Relaxed structures from a DFT study of H at the asymmetric 61.9° grain boundary (1 -5 5)/(-7 -1 1) (Σ17) in fluorite CoSi2

They can include metastable forms and reference structures, such as a clean host or a free molecule. Learned potentials proposed many of the starting structures, and made any amorphous part.

The guest in the perfect crystal (Co48HSi96), relaxed in r2SCAN:
145
Lattice="13.0204 0 0 -4.3401 12.2757 0 -4.3401 -6.1379 11.276" pbc="T T T"
Co 6.498 0.009 0.007
Si 8.673 0.774 0.005
Si -0.01 2.278 0.002
Co 8.689 3.073 0.006
Si 10.858 3.836 0
Si 8.683 5.375 0.008
Co -2.164 6.137 0.004
Co 4.333 6.121 0.001
Si 6.506 6.898 0.005
Si -2.174 8.437 0.005
Si 4.326 8.428 0.003
Co -0.009 9.219 0.003
Co 6.493 9.193 0.002
Si 2.164 9.98 0.004
Si 8.662 9.952 0.011
Si -0.01 11.516 0.031
Si 6.468 11.493 0.01
Co 8.624 12.241 0.038
Si 2.046 0.596 0.214
Si 1.105 3.803 1.847
Si 7.579 -0.77 1.887
Co 3.247 -0.04 1.945
Co 9.742 0 1.89
Si -1.111 0.763 1.904
Si 5.415 0.76 1.893
Si 3.26 2.276 1.889
Si 9.764 2.303 1.889
Co -1.075 3.061 1.877
Co 5.424 3.059 1.878
Si 7.595 3.833 1.882
Si -1.083 5.362 1.881
Si 5.42 5.363 1.885
Co 1.095 6.104 1.86
Co 7.588 6.129 1.887
Si -3.258 6.889 1.883
Si 3.256 6.9 1.877
Si 1.08 8.419 1.877
Si 7.583 8.428 1.88
Co -3.265 9.18 1.886
Co 3.243 9.202 1.878
Si -1.089 9.947 1.897
Si 5.411 9.974 1.876
Si 1.039 -0.824 1.953
Co 2.171 3.063 3.749
Si 0.009 6.887 3.746
Co 6.502 9.21 3.747
Si 4.351 -0.788 3.796
Si 10.834 -0.762 3.769
Co -0.018 0.003 3.785
Co 6.507 0.001 3.77
Si 2.161 0.766 3.789
Si 8.67 0.781 3.762
Si -0.005 2.305 3.77
Si 6.508 2.304 3.766
Co 8.677 3.078 3.767
Si -2.169 3.834 3.757
Si 4.343 3.836 3.758
Si 2.168 5.364 3.759
Si 8.675 5.378 3.774
Co -2.167 6.13 3.76
Co 4.336 6.137 3.762
Si 6.507 6.907 3.763
Si -2.163 8.426 3.758
Si 4.334 8.438 3.758
Co 0.01 9.184 3.763
Si -4.352 9.967 3.765
Si 2.17 9.974 3.757
Co 7.596 -3.061 5.636
Si 3.27 -2.298 5.636
Si 9.753 -2.272 5.609
Si 1.095 -0.752 5.641
Si 7.593 -0.758 5.648
Co -3.266 0.031 5.643
Si -1.094 0.789 5.647
Si 5.429 0.778 5.648
Si 3.256 2.309 5.642
Co -1.09 3.086 5.646
Co 5.427 3.079 5.644
Si 1.088 3.838 5.632
Si 7.595 3.852 5.646
Si -1.088 5.382 5.649
Si 5.421 5.38 5.647
Co 1.086 6.138 5.638
Si -3.252 6.91 5.635
Si 3.256 6.912 5.639
Si -5.418 8.45 5.616
Si 1.093 8.435 5.643
Co -3.239 9.213 5.621
Co 3.261 0.005 5.658
Si -3.266 2.328 5.659
Co -5.428 6.152 5.657
Si 2.195 -3.823 7.501
Si 8.689 -3.82 7.512
Co 4.361 -3.06 7.515
Co -2.164 -3.02 7.46
Si 6.525 -2.29 7.519
Si 0.044 -2.236 7.453
Si 4.352 -0.758 7.529
Si -2.168 -0.731 7.508
Co 0.008 0.035 7.52
Co 6.52 0.014 7.528
Si -4.337 0.797 7.529
Si 2.181 0.788 7.525
Si 0.001 2.327 7.523
Si 6.508 2.316 7.528
Co -4.352 3.112 7.546
Co 2.175 3.086 7.519
Si -2.174 3.854 7.525
Si 4.343 3.853 7.52
Si 2.168 5.383 7.523
Co -2.181 6.154 7.528
Co 4.339 6.156 7.527
Si -6.517 6.94 7.517
Si 0 6.912 7.516
Si -4.362 5.413 7.558
Si -0.962 -3.658 9.19
Si 5.431 -3.834 9.401
Co 7.605 -3.069 9.398
Co 1.139 -3.025 9.368
Si -3.247 -2.301 9.374
Si 3.295 -2.277 9.395
Si 7.599 -0.764 9.402
Si 1.101 -0.737 9.394
Co -3.248 -0.004 9.402
Co 3.27 0.023 9.404
Si -1.083 0.778 9.401
Si 5.437 0.788 9.403
Si -3.261 2.304 9.408
Si 3.258 2.318 9.4
Co -1.093 3.079 9.402
Co 5.431 3.094 9.405
Si 1.08 3.841 9.397
Si -5.433 3.894 9.418
Si -1.094 5.379 9.405
Si 5.403 5.387 9.418
Co 1.074 6.143 9.4
Si -3.247 6.937 9.404
Si 3.248 6.903 9.41
Co -5.461 6.244 9.462
H -1.63 -4.593 10.345
Co -2.135 -3.168 11.218
Si 2.175 -3.825 11.271
Si 0.021 -2.309 11.263
Si -2.164 -0.816 11.263
Si -4.336 0.774 11.274
